Relaxed structures from a DFT study of these cases:
- a 2-atom Cu cluster on bare Si0.5Ge0.5(100), with buckled dimers (p(2×2))
- a single Cu adatom on bare Si0.5Ge0.5(100), with buckled dimers (p(2×2))
- a 3-atom Cu cluster on bare Si0.5Ge0.5(100), with buckled dimers (p(2×2))
- a 4-atom Cu cluster on bare Si0.5Ge0.5(100), with buckled dimers (p(2×2))
- a 5-atom Cu cluster on bare Si0.5Ge0.5(100), with buckled dimers (p(2×2))
- a 6-atom Cu cluster on bare Si0.5Ge0.5(100), with buckled dimers (p(2×2))

They can include metastable forms and reference structures, such as a clean host or a free molecule. Learned potentials proposed many of the starting structures, and made any amorphous part.

A slab (Cu3Ge28H16Si28, net moment 1 μB), relaxed in rev-vdW-DF2 with the first 32 atoms held:
75
Lattice="11.0667 0 0 0 11.0667 0 0 0 28" pbc="T T F"
H 3.598 0.842 2.015
H 9.121 0.841 2.006
H 4.704 1.916 2.021
H 10.257 1.954 2.036
H 0.807 3.582 2.037
H 6.372 3.599 2.017
H 1.93 4.685 2.029
H 7.483 4.721 2.046
H 9.133 6.326 2.044
H 3.584 6.371 2
H 4.724 7.488 2.036
H 10.237 7.505 2.044
H 0.831 9.102 2.049
H 6.342 9.119 2.042
H 1.928 10.234 2.017
H 7.467 10.225 2.018
Ge 2.767 0 2.959
Ge 8.3 0 2.959
Si 0 2.767 2.959
Ge 5.533 2.767 2.959
Ge 2.767 5.533 2.959
Si 8.3 5.533 2.959
Si 0 8.3 2.959
Si 5.533 8.3 2.959
Si 1.383 1.383 4.343
Ge 6.917 1.383 4.343
Si 4.15 4.15 4.343
Ge 9.683 4.15 4.343
Si 1.383 6.917 4.343
Si 6.917 6.917 4.343
Ge 4.15 9.683 4.343
Ge 9.683 9.683 4.343
Si 2.738 2.808 5.681
Si 0.053 5.534 5.717
Ge 5.529 5.53 5.749
Si 8.27 8.281 5.699
Si 5.539 11.053 5.729
Ge 0.007 0.037 5.791
Ge 8.306 2.758 5.826
Ge 2.751 8.268 5.779
Ge 4.089 1.358 7.035
Si 1.426 4.189 7.122
Si 6.901 4.156 7.136
Ge 9.659 6.894 7.055
Si 1.376 9.671 7.122
Si 9.719 1.411 7.247
Ge 6.829 9.577 7.161
Ge 4.174 6.919 7.294
Si 8.236 5.554 8.427
Si 2.75 11.022 8.421
Ge 5.457 2.789 8.482
Ge 10.997 8.355 8.511
Si 0.114 2.864 8.555
Ge 2.716 5.545 8.746
Ge 8.208 10.985 8.653
Si 5.527 8.269 8.785
Cu 10.316 0.818 9.565
Si 1.564 1.388 9.834
Ge 9.666 4.245 9.881
Si 7.053 6.842 10.008
Si 3.989 9.716 9.975
Ge 6.947 1.512 10.054
Si 9.627 9.537 10.088
Ge 4.241 4.14 10.16
Ge 1.435 7.17 10.18
Si 4.846 0.661 10.754
Si 10.352 6.37 10.775
Si 6.241 4.987 11.289
Si 0.316 10.723 11.307
Ge 3.238 2.316 11.546
Ge 8.114 3.158 11.562
Ge 8.612 7.894 11.651
Ge 2.314 9.001 11.748
Cu 9.816 1.428 12.061
Cu 1.174 1.526 12.306

A slab (Cu4Ge28H16Si28), relaxed in r2SCAN+rVV10 with the first 32 atoms held:
76
Lattice="11.0667 0 0 0 11.0667 0 0 0 28" pbc="T T F"
H 3.598 0.842 2.015
H 9.121 0.841 2.006
H 4.704 1.916 2.021
H 10.257 1.954 2.036
H 0.807 3.582 2.037
H 6.372 3.599 2.017
H 1.93 4.685 2.029
H 7.483 4.721 2.046
H 9.133 6.326 2.044
H 3.584 6.371 2
H 4.724 7.488 2.036
H 10.237 7.505 2.044
H 0.831 9.102 2.049
H 6.342 9.119 2.042
H 1.928 10.234 2.017
H 7.467 10.225 2.018
Ge 2.767 0 2.959
Ge 8.3 0 2.959
Si 0 2.767 2.959
Ge 5.533 2.767 2.959
Ge 2.767 5.533 2.959
Si 8.3 5.533 2.959
Si 0 8.3 2.959
Si 5.533 8.3 2.959
Si 1.383 1.383 4.343
Ge 6.917 1.383 4.343
Si 4.15 4.15 4.343
Ge 9.683 4.15 4.343
Si 1.383 6.917 4.343
Si 6.917 6.917 4.343
Ge 4.15 9.683 4.343
Ge 9.683 9.683 4.343
Si 2.725 2.805 5.675
Si 0.038 5.531 5.708
Ge 5.545 5.516 5.729
Ge 2.756 8.275 5.741
Si 8.257 8.313 5.695
Si 5.545 11.058 5.727
Ge 0 0.037 5.773
Ge 8.333 2.729 5.792
Ge 4.115 1.404 7.006
Ge 9.652 6.909 7.008
Si 1.347 4.124 7.104
Si 6.952 4.152 7.085
Si 1.404 9.689 7.071
Si 9.697 1.377 7.238
Ge 4.187 6.927 7.2
Ge 6.923 9.691 7.173
Ge 5.562 2.746 8.432
Si 8.281 5.544 8.403
Ge 11.034 8.357 8.417
Si 2.769 11.058 8.359
Si 0.013 2.777 8.545
Ge 2.727 5.489 8.551
Si 5.567 8.301 8.61
Ge 8.342 11.059 8.706
Si 1.406 1.299 9.745
Si 4.136 9.768 9.765
Ge 9.575 4.128 9.914
Ge 1.323 6.923 9.945
Si 7.06 6.954 9.896
Ge 4.181 4.141 9.974
Si 9.72 9.563 10.011
Ge 6.9 1.48 10.051
Si 6.296 4.903 10.689
Si 10.276 6.241 10.706
Si 5.031 0.429 11.143
Ge 3.2 2.248 11.141
Ge 2.326 8.8 11.116
Si 0.466 10.618 11.094
Ge 8.676 7.899 11.507
Ge 7.879 3.244 11.558
Cu 1.355 1.318 12.276
Cu 4.134 9.726 12.312
Cu 3.649 0.861 13.01
Cu 1.819 10.18 12.973

A slab (Cu4Ge28H16Si28), relaxed in r2SCAN+rVV10 with the first 32 atoms held:
76
Lattice="11.0667 0 0 0 11.0667 0 0 0 28" pbc="T T F"
H 3.598 0.842 2.015
H 9.121 0.841 2.006
H 4.704 1.916 2.021
H 10.257 1.954 2.036
H 0.807 3.582 2.037
H 6.372 3.599 2.017
H 1.93 4.685 2.029
H 7.483 4.721 2.046
H 9.133 6.326 2.044
H 3.584 6.371 2
H 4.724 7.488 2.036
H 10.237 7.505 2.044
H 0.831 9.102 2.049
H 6.342 9.119 2.042
H 1.928 10.234 2.017
H 7.467 10.225 2.018
Ge 2.767 0 2.959
Ge 8.3 0 2.959
Si 0 2.767 2.959
Ge 5.533 2.767 2.959
Ge 2.767 5.533 2.959
Si 8.3 5.533 2.959
Si 0 8.3 2.959
Si 5.533 8.3 2.959
Si 1.383 1.383 4.343
Ge 6.917 1.383 4.343
Si 4.15 4.15 4.343
Ge 9.683 4.15 4.343
Si 1.383 6.917 4.343
Si 6.917 6.917 4.343
Ge 4.15 9.683 4.343
Ge 9.683 9.683 4.343
Si 5.535 0 5.721
Si 2.728 2.817 5.681
Si 0.049 5.525 5.713
Ge 5.533 5.523 5.734
Ge 2.756 8.262 5.747
Si 8.254 8.305 5.69
Ge 0.012 0.027 5.767
Ge 8.338 2.738 5.787
Ge 4.101 1.394 7.015
Ge 9.664 6.919 6.999
Si 6.939 4.144 7.074
Si 1.386 4.151 7.134
Si 1.412 9.686 7.078
Ge 6.882 9.667 7.146
Si 9.734 1.397 7.208
Ge 4.147 6.897 7.232
Si 8.271 5.553 8.346
Ge 5.52 2.803 8.431
Ge 0.008 8.293 8.428
Si 2.766 11.051 8.405
Si 0.072 2.75 8.538
Si 5.512 8.32 8.609
Ge 8.34 11.057 8.587
Ge 2.723 5.489 8.682
Ge 9.679 4.222 9.742
Si 6.949 6.864 9.765
Si 1.527 1.396 9.876
Si 4.014 9.664 9.895
Si 9.74 9.656 9.934
Ge 6.874 1.383 9.973
Ge 1.35 7.026 10.042
Ge 4.158 4.034 10.053
Si 4.75 0.644 10.684
Si 0.744 10.416 10.651
Si 6.033 5.108 11.12
Ge 8.743 7.856 11.14
Ge 7.857 3.259 11.184
Si 10.549 6.007 11.16
Ge 3.137 2.27 11.537
Ge 2.368 8.797 11.514
Cu 6.904 6.904 12.279
Cu 9.665 4.237 12.356
Cu 7.366 4.701 13.011
Cu 9.189 6.452 13.014

A slab (Cu4Ge28H16Si28), relaxed in r2SCAN+rVV10 with the first 32 atoms held:
76
Lattice="11.0667 0 0 0 11.0667 0 0 0 28" pbc="T T F"
H 3.598 0.842 2.015
H 9.121 0.841 2.006
H 4.704 1.916 2.021
H 10.257 1.954 2.036
H 0.807 3.582 2.037
H 6.372 3.599 2.017
H 1.93 4.685 2.029
H 7.483 4.721 2.046
H 9.133 6.326 2.044
H 3.584 6.371 2
H 4.724 7.488 2.036
H 10.237 7.505 2.044
H 0.831 9.102 2.049
H 6.342 9.119 2.042
H 1.928 10.234 2.017
H 7.467 10.225 2.018
Ge 2.767 0 2.959
Ge 8.3 0 2.959
Si 0 2.767 2.959
Ge 5.533 2.767 2.959
Ge 2.767 5.533 2.959
Si 8.3 5.533 2.959
Si 0 8.3 2.959
Si 5.533 8.3 2.959
Si 1.383 1.383 4.343
Ge 6.917 1.383 4.343
Si 4.15 4.15 4.343
Ge 9.683 4.15 4.343
Si 1.383 6.917 4.343
Si 6.917 6.917 4.343
Ge 4.15 9.683 4.343
Ge 9.683 9.683 4.343
Si 5.528 0.005 5.711
Si 2.732 2.81 5.682
Si 0.058 5.521 5.699
Ge 5.549 5.5 5.735
Ge 2.733 8.284 5.746
Si 8.262 8.303 5.683
Ge 11.06 0.047 5.767
Ge 8.337 2.741 5.8
Ge 4.123 1.417 7.016
Ge 9.659 6.883 6.977
Si 1.344 4.112 7.128
Si 6.923 4.114 7.111
Si 1.397 9.717 7.069
Ge 6.93 9.716 7.122
Si 9.748 1.429 7.245
Ge 4.137 6.882 7.198
Si 2.746 0.018 8.366
Si 8.299 5.524 8.356
Ge 11.037 8.323 8.383
Ge 5.518 2.765 8.487
Si 5.544 8.338 8.528
Ge 8.322 0.074 8.619
Si 0.06 2.788 8.646
Ge 2.664 5.396 8.704
Cu 4.726 6.334 9.748
Si 7.023 6.871 9.736
Si 4.059 9.732 9.721
Si 1.603 1.424 9.921
Si 9.693 9.653 9.897
Ge 9.51 4.137 9.964
Ge 1.274 6.981 10.027
Ge 6.915 1.486 10.056
Ge 4.162 3.916 10.157
Si 0.686 10.477 10.607
Si 10.23 6.242 10.83
Si 5.124 0.229 11.128
Si 6.036 5.194 11.331
Ge 8.53 8.019 11.294
Ge 2.306 8.813 11.321
Ge 7.804 3.285 11.616
Ge 3.264 2.065 11.723
Cu 6.776 9.714 11.936
Cu 6.222 7.343 12.062
Cu 4.47 9.222 12.105

A slab (Cu4Ge28H16Si28), relaxed in r2SCAN+rVV10 with the first 32 atoms held:
76
Lattice="11.0667 0 0 0 11.0667 0 0 0 28" pbc="T T F"
H 3.598 0.842 2.015
H 9.121 0.841 2.006
H 4.704 1.916 2.021
H 10.257 1.954 2.036
H 0.807 3.582 2.037
H 6.372 3.599 2.017
H 1.93 4.685 2.029
H 7.483 4.721 2.046
H 9.133 6.326 2.044
H 3.584 6.371 2
H 4.724 7.488 2.036
H 10.237 7.505 2.044
H 0.831 9.102 2.049
H 6.342 9.119 2.042
H 1.928 10.234 2.017
H 7.467 10.225 2.018
Ge 2.767 0 2.959
Ge 8.3 0 2.959
Si 0 2.767 2.959
Ge 5.533 2.767 2.959
Ge 2.767 5.533 2.959
Si 8.3 5.533 2.959
Si 0 8.3 2.959
Si 5.533 8.3 2.959
Si 1.383 1.383 4.343
Ge 6.917 1.383 4.343
Si 4.15 4.15 4.343
Ge 9.683 4.15 4.343
Si 1.383 6.917 4.343
Si 6.917 6.917 4.343
Ge 4.15 9.683 4.343
Ge 9.683 9.683 4.343
Si 5.534 0.007 5.715
Si 2.716 2.811 5.678
Si 0.055 5.507 5.701
Ge 5.552 5.505 5.722
Ge 2.756 8.267 5.735
Si 8.254 8.316 5.681
Ge 11.06 0.049 5.761
Ge 8.343 2.734 5.795
Ge 4.123 1.431 7.016
Ge 9.647 6.883 6.968
Si 1.416 9.718 7.042
Si 1.336 4.103 7.147
Si 6.937 4.124 7.093
Ge 6.923 9.715 7.137
Si 9.747 1.419 7.249
Ge 4.149 6.873 7.191
Ge 11.05 8.329 8.329
Si 2.755 0.016 8.363
Si 8.296 5.525 8.37
Ge 5.541 2.776 8.468
Si 5.538 8.31 8.503
Ge 8.322 0.084 8.639
Ge 2.755 5.387 8.602
Si 0.041 2.761 8.673
Si 6.952 6.871 9.696
Si 4.116 9.751 9.685
Ge 1.306 6.918 9.883
Si 9.749 9.652 9.877
Si 1.609 1.382 9.973
Ge 9.467 4.114 10.016
Ge 6.897 1.517 10.08
Ge 4.151 3.991 10.085
Si 0.748 10.41 10.688
Si 10.277 6.216 10.758
Si 5.127 0.25 11.141
Si 5.9 5.304 11.144
Ge 8.617 7.992 11.201
Ge 2.438 8.669 11.182
Ge 3.306 2.135 11.669
Ge 7.692 3.367 11.705
Cu 4.158 6.825 11.852
Cu 6.88 9.815 11.864
Cu 6.442 7.435 12.041
Cu 4.599 9.199 12.062

A slab (Cu4Ge28H16Si28), relaxed in r2SCAN+rVV10 with the first 32 atoms held:
76
Lattice="11.0667 0 0 0 11.0667 0 0 0 28" pbc="T T F"
H 3.598 0.842 2.015
H 9.121 0.841 2.006
H 4.704 1.916 2.021
H 10.257 1.954 2.036
H 0.807 3.582 2.037
H 6.372 3.599 2.017
H 1.93 4.685 2.029
H 7.483 4.721 2.046
H 9.133 6.326 2.044
H 3.584 6.371 2
H 4.724 7.488 2.036
H 10.237 7.505 2.044
H 0.831 9.102 2.049
H 6.342 9.119 2.042
H 1.928 10.234 2.017
H 7.467 10.225 2.018
Ge 2.767 0 2.959
Ge 8.3 0 2.959
Si 0 2.767 2.959
Ge 5.533 2.767 2.959
Ge 2.767 5.533 2.959
Si 8.3 5.533 2.959
Si 0 8.3 2.959
Si 5.533 8.3 2.959
Si 1.383 1.383 4.343
Ge 6.917 1.383 4.343
Si 4.15 4.15 4.343
Ge 9.683 4.15 4.343
Si 1.383 6.917 4.343
Si 6.917 6.917 4.343
Ge 4.15 9.683 4.343
Ge 9.683 9.683 4.343
Si 2.723 2.812 5.678
Si 0.059 5.508 5.707
Ge 5.531 5.521 5.722
Ge 2.742 8.275 5.742
Si 8.269 8.301 5.678
Si 5.549 11.06 5.707
Ge 11.062 0.05 5.765
Ge 8.334 2.739 5.795
Ge 4.132 1.404 6.991
Ge 9.682 6.911 6.986
Si 6.942 4.161 7.076
Si 1.397 9.716 7.064
Ge 6.928 9.687 7.128
Si 9.748 1.431 7.246
Si 1.344 4.1 7.15
Ge 4.121 6.877 7.207
Si 2.764 0.016 8.353
Ge 5.519 2.819 8.424
Si 8.305 5.538 8.355
Ge 0.02 8.322 8.406
Si 5.535 8.304 8.506
Ge 8.379 0.018 8.613
Ge 2.683 5.436 8.636
Si 0.043 2.755 8.674
Si 6.987 6.895 9.691
Si 4.134 9.768 9.684
Si 1.579 1.325 9.95
Ge 6.818 1.357 9.985
Ge 4.058 3.938 10.04
Ge 9.705 4.375 9.981
Ge 1.141 6.824 9.979
Si 9.704 9.587 9.965
Si 0.727 10.346 10.712
Ge 7.559 3.54 10.866
Si 5.777 5.335 11.044
Ge 2.471 8.601 11.084
Si 5.092 0.254 11.221
Ge 8.637 7.885 11.284
Si 10.52 6.054 11.606
Ge 3.247 2.119 11.671
Cu 6.899 9.739 11.832
Cu 4.105 6.849 11.955
Cu 6.414 7.384 12.021
Cu 4.592 9.201 12.062

A slab (Cu4Ge28H16Si28), relaxed in r2SCAN+rVV10 with the first 32 atoms held:
76
Lattice="11.0667 0 0 0 11.0667 0 0 0 28" pbc="T T F"
H 3.598 0.842 2.015
H 9.121 0.841 2.006
H 4.704 1.916 2.021
H 10.257 1.954 2.036
H 0.807 3.582 2.037
H 6.372 3.599 2.017
H 1.93 4.685 2.029
H 7.483 4.721 2.046
H 9.133 6.326 2.044
H 3.584 6.371 2
H 4.724 7.488 2.036
H 10.237 7.505 2.044
H 0.831 9.102 2.049
H 6.342 9.119 2.042
H 1.928 10.234 2.017
H 7.467 10.225 2.018
Ge 2.767 0 2.959
Ge 8.3 0 2.959
Si 0 2.767 2.959
Ge 5.533 2.767 2.959
Ge 2.767 5.533 2.959
Si 8.3 5.533 2.959
Si 0 8.3 2.959
Si 5.533 8.3 2.959
Si 1.383 1.383 4.343
Ge 6.917 1.383 4.343
Si 4.15 4.15 4.343
Ge 9.683 4.15 4.343
Si 1.383 6.917 4.343
Si 6.917 6.917 4.343
Ge 4.15 9.683 4.343
Ge 9.683 9.683 4.343
Si 5.54 0.006 5.718
Si 2.733 2.796 5.668
Si 0.051 5.511 5.699
Ge 5.559 5.506 5.718
Ge 2.72 8.306 5.74
Si 8.265 8.307 5.678
Ge 11.042 0.057 5.76
Ge 8.333 2.737 5.81
Ge 4.137 1.432 7.022
Ge 9.653 6.887 6.982
Si 1.319 4.061 7.105
Si 6.935 4.146 7.114
Si 1.386 9.742 7.06
Ge 6.965 9.729 7.131
Ge 4.153 6.909 7.153
Si 9.715 1.393 7.271
Si 2.762 0.018 8.357
Si 8.304 5.537 8.396
Ge 11.036 8.348 8.355
Ge 5.552 2.781 8.479
Si 5.593 8.371 8.541
Ge 2.664 5.357 8.595
Ge 8.321 0.056 8.721
Si 0.036 2.725 8.654
Cu 4.805 6.223 9.449
Si 4.148 9.814 9.708
Si 7.08 6.94 9.789
Ge 1.3 6.924 9.874
Si 1.591 1.357 9.957
Ge 9.488 4.075 9.987
Si 9.756 9.601 9.978
Ge 6.835 1.498 10.117
Ge 4.111 3.927 10.105
Si 10.291 6.172 10.705
Si 0.785 10.368 10.7
Si 5.024 0.348 11.206
Ge 2.537 8.644 11.16
Si 5.923 5.336 11.305
Ge 8.783 7.92 11.432
Ge 3.203 2.138 11.704
Ge 7.712 3.346 11.669
Cu 4.24 6.969 11.908
Cu 6.55 7.528 12.065
Cu 4.749 9.339 12.119

A slab (Cu4Ge28H16Si28), relaxed in r2SCAN+rVV10 with the first 32 atoms held:
76
Lattice="11.0667 0 0 0 11.0667 0 0 0 28" pbc="T T F"
H 3.598 0.842 2.015
H 9.121 0.841 2.006
H 4.704 1.916 2.021
H 10.257 1.954 2.036
H 0.807 3.582 2.037
H 6.372 3.599 2.017
H 1.93 4.685 2.029
H 7.483 4.721 2.046
H 9.133 6.326 2.044
H 3.584 6.371 2
H 4.724 7.488 2.036
H 10.237 7.505 2.044
H 0.831 9.102 2.049
H 6.342 9.119 2.042
H 1.928 10.234 2.017
H 7.467 10.225 2.018
Ge 2.767 0 2.959
Ge 8.3 0 2.959
Si 0 2.767 2.959
Ge 5.533 2.767 2.959
Ge 2.767 5.533 2.959
Si 8.3 5.533 2.959
Si 0 8.3 2.959
Si 5.533 8.3 2.959
Si 1.383 1.383 4.343
Ge 6.917 1.383 4.343
Si 4.15 4.15 4.343
Ge 9.683 4.15 4.343
Si 1.383 6.917 4.343
Si 6.917 6.917 4.343
Ge 4.15 9.683 4.343
Ge 9.683 9.683 4.343
Si 5.526 0.006 5.713
Si 2.725 2.81 5.695
Si 0.071 5.502 5.7
Ge 5.544 5.508 5.723
Ge 2.743 8.278 5.732
Si 8.284 8.281 5.689
Ge 11.064 0.047 5.758
Ge 8.323 2.753 5.783
Ge 4.121 1.407 7.037
Ge 9.675 6.862 6.982
Si 6.919 4.125 7.097
Si 1.404 9.713 7.054
Ge 6.913 9.68 7.11
Si 9.765 1.469 7.204
Si 1.367 4.133 7.169
Ge 4.103 6.858 7.181
Si 2.74 0.002 8.39
Si 8.287 5.525 8.359
Ge 11.063 8.305 8.352
Ge 5.528 2.775 8.479
Si 5.475 8.239 8.547
Ge 8.422 0.123 8.631
Si 0.046 2.802 8.655
Ge 2.752 5.42 8.691
Cu 6.243 10.388 9.413
Si 6.928 6.81 9.72
Si 3.979 9.68 9.781
Si 1.59 1.425 9.945
Si 9.765 9.652 9.864
Ge 9.488 4.147 9.995
Ge 1.311 6.983 9.994
Ge 6.944 1.592 10.105
Ge 4.215 4.016 10.125
Si 0.734 10.463 10.648
Si 10.242 6.268 10.758
Si 6.017 5.199 11.209
Ge 8.531 8.024 11.172
Si 5.116 0.223 11.28
Ge 2.264 8.757 11.433
Ge 3.3 2.15 11.629
Ge 7.807 3.369 11.744
Cu 6.802 9.673 11.912
Cu 6.306 7.295 12.076
Cu 4.5 9.102 12.065

A slab (Cu4Ge28H16Si28), relaxed in PBEsol with the first 32 atoms held:
76
Lattice="11.0667 0 0 0 11.0667 0 0 0 28" pbc="T T F"
H 3.598 0.842 2.015
H 9.121 0.841 2.006
H 4.704 1.916 2.021
H 10.257 1.954 2.036
H 0.807 3.582 2.037
H 6.372 3.599 2.017
H 1.93 4.685 2.029
H 7.483 4.721 2.046
H 9.133 6.326 2.044
H 3.584 6.371 2
H 4.724 7.488 2.036
H 10.237 7.505 2.044
H 0.831 9.102 2.049
H 6.342 9.119 2.042
H 1.928 10.234 2.017
H 7.467 10.225 2.018
Ge 2.767 0 2.959
Ge 8.3 0 2.959
Si 0 2.767 2.959
Ge 5.533 2.767 2.959
Ge 2.767 5.533 2.959
Si 8.3 5.533 2.959
Si 0 8.3 2.959
Si 5.533 8.3 2.959
Si 1.383 1.383 4.343
Ge 6.917 1.383 4.343
Si 4.15 4.15 4.343
Ge 9.683 4.15 4.343
Si 1.383 6.917 4.343
Si 6.917 6.917 4.343
Ge 4.15 9.683 4.343
Ge 9.683 9.683 4.343
Si 5.528 0.01 5.716
Si 2.713 2.816 5.676
Si 0.059 5.507 5.695
Ge 5.551 5.504 5.719
Ge 2.757 8.263 5.74
Si 8.253 8.316 5.68
Ge 11.064 0.045 5.768
Ge 8.343 2.734 5.8
Ge 4.112 1.433 7.022
Ge 9.64 6.87 6.96
Si 1.331 4.104 7.142
Si 6.921 4.119 7.095
Si 1.408 9.7 7.057
Ge 6.924 9.72 7.136
Ge 4.153 6.87 7.197
Si 9.756 1.422 7.253
Ge 11.038 8.301 8.348
Si 2.737 0.013 8.372
Si 8.29 5.513 8.357
Ge 5.537 2.773 8.49
Si 5.542 8.313 8.501
Ge 8.322 0.094 8.64
Ge 2.763 5.372 8.604
Si 0.047 2.769 8.671
Si 6.973 6.889 9.683
Si 4.122 9.752 9.683
Ge 1.347 6.916 9.913
Si 9.752 9.66 9.872
Si 1.633 1.419 9.974
Ge 9.465 4.125 9.997
Ge 6.93 1.541 10.106
Ge 4.141 3.987 10.117
Si 0.771 10.427 10.636
Si 10.283 6.243 10.714
Si 5.128 0.261 11.121
Si 5.918 5.319 11.124
Ge 8.625 8.007 11.217
Ge 2.451 8.696 11.199
Ge 3.327 2.114 11.692
Ge 7.696 3.42 11.72
Cu 4.176 6.837 11.775
Cu 6.877 9.828 11.778
Cu 6.449 7.46 12.024
Cu 4.612 9.2 12.059

A slab (Cu4Ge28H16Si28), relaxed in rev-vdW-DF2 with the first 32 atoms held:
76
Lattice="11.0667 0 0 0 11.0667 0 0 0 28" pbc="T T F"
H 3.598 0.842 2.015
H 9.121 0.841 2.006
H 4.704 1.916 2.021
H 10.257 1.954 2.036
H 0.807 3.582 2.037
H 6.372 3.599 2.017
H 1.93 4.685 2.029
H 7.483 4.721 2.046
H 9.133 6.326 2.044
H 3.584 6.371 2
H 4.724 7.488 2.036
H 10.237 7.505 2.044
H 0.831 9.102 2.049
H 6.342 9.119 2.042
H 1.928 10.234 2.017
H 7.467 10.225 2.018
Ge 2.767 0 2.959
Ge 8.3 0 2.959
Si 0 2.767 2.959
Ge 5.533 2.767 2.959
Ge 2.767 5.533 2.959
Si 8.3 5.533 2.959
Si 0 8.3 2.959
Si 5.533 8.3 2.959
Si 1.383 1.383 4.343
Ge 6.917 1.383 4.343
Si 4.15 4.15 4.343
Ge 9.683 4.15 4.343
Si 1.383 6.917 4.343
Si 6.917 6.917 4.343
Ge 4.15 9.683 4.343
Ge 9.683 9.683 4.343
Si 5.532 0.007 5.734
Si 2.716 2.812 5.691
Si 0.059 5.512 5.718
Ge 5.555 5.503 5.741
Si 8.25 8.312 5.7
Ge 0 0.047 5.789
Ge 8.341 2.736 5.828
Ge 2.753 8.264 5.764
Ge 9.641 6.877 7.011
Ge 4.126 1.435 7.056
Si 6.928 4.127 7.145
Si 1.42 9.717 7.099
Si 1.334 4.103 7.166
Ge 4.16 6.876 7.24
Ge 6.916 9.71 7.176
Si 9.754 1.419 7.289
Si 2.764 0.014 8.425
Si 8.285 5.524 8.433
Ge 11.048 8.323 8.41
Ge 5.54 2.777 8.555
Si 5.54 8.313 8.582
Ge 8.316 0.094 8.694
Si 0.051 2.764 8.707
Ge 2.765 5.367 8.652
Si 6.955 6.881 9.788
Si 4.123 9.752 9.779
Si 1.616 1.398 10.019
Ge 1.341 6.909 9.981
Si 9.73 9.658 9.96
Ge 9.467 4.1 10.073
Ge 6.926 1.531 10.195
Ge 4.123 3.976 10.201
Si 10.297 6.211 10.841
Si 0.727 10.433 10.759
Si 5.122 0.253 11.238
Si 5.903 5.311 11.236
Ge 8.619 7.997 11.327
Ge 2.44 8.692 11.307
Ge 3.268 2.118 11.816
Ge 7.718 3.386 11.854
Cu 4.149 6.81 11.982
Cu 6.886 9.842 11.999
Cu 6.45 7.438 12.21
Cu 4.589 9.21 12.244

A slab (Cu4Ge28H16Si28), relaxed in PBEsol with the first 32 atoms held:
76
Lattice="11.0667 0 0 0 11.0667 0 0 0 28" pbc="T T F"
H 3.598 0.842 2.015
H 9.121 0.841 2.006
H 4.704 1.916 2.021
H 10.257 1.954 2.036
H 0.807 3.582 2.037
H 6.372 3.599 2.017
H 1.93 4.685 2.029
H 7.483 4.721 2.046
H 9.133 6.326 2.044
H 3.584 6.371 2
H 4.724 7.488 2.036
H 10.237 7.505 2.044
H 0.831 9.102 2.049
H 6.342 9.119 2.042
H 1.928 10.234 2.017
H 7.467 10.225 2.018
Ge 2.767 0 2.959
Ge 8.3 0 2.959
Si 0 2.767 2.959
Ge 5.533 2.767 2.959
Ge 2.767 5.533 2.959
Si 8.3 5.533 2.959
Si 0 8.3 2.959
Si 5.533 8.3 2.959
Si 1.383 1.383 4.343
Ge 6.917 1.383 4.343
Si 4.15 4.15 4.343
Ge 9.683 4.15 4.343
Si 1.383 6.917 4.343
Si 6.917 6.917 4.343
Ge 4.15 9.683 4.343
Ge 9.683 9.683 4.343
Si 5.539 0.007 5.719
Si 2.731 2.796 5.663
Si 0.054 5.51 5.696
Ge 5.561 5.504 5.719
Ge 2.716 8.31 5.746
Si 8.264 8.306 5.675
Ge 11.04 0.059 5.761
Ge 8.335 2.739 5.817
Ge 4.138 1.438 7.024
Ge 9.653 6.883 6.976
Si 1.315 4.056 7.097
Si 6.939 4.154 7.123
Si 1.381 9.748 7.068
Ge 6.969 9.733 7.127
Ge 4.152 6.904 7.157
Si 9.719 1.393 7.275
Si 2.756 0.024 8.364
Si 8.309 5.546 8.406
Ge 11.034 8.342 8.357
Ge 5.549 2.792 8.491
Si 5.6 8.37 8.537
Ge 2.667 5.341 8.596
Ge 8.326 0.056 8.725
Si 0.043 2.725 8.653
Cu 4.812 6.231 9.448
Si 4.141 9.796 9.698
Si 7.1 6.969 9.793
Ge 1.296 6.908 9.873
Si 1.613 1.386 9.965
Ge 9.472 4.05 9.988
Si 9.765 9.601 9.975
Ge 6.839 1.498 10.125
Ge 4.11 3.933 10.129
Si 0.818 10.366 10.648
Si 10.255 6.178 10.66
Si 4.999 0.358 11.177
Ge 2.539 8.631 11.161
Si 5.939 5.361 11.309
Ge 8.793 7.937 11.465
Ge 3.207 2.137 11.733
Ge 7.686 3.367 11.671
Cu 4.252 6.981 11.872
Cu 6.551 7.561 12.05
Cu 4.764 9.344 12.079
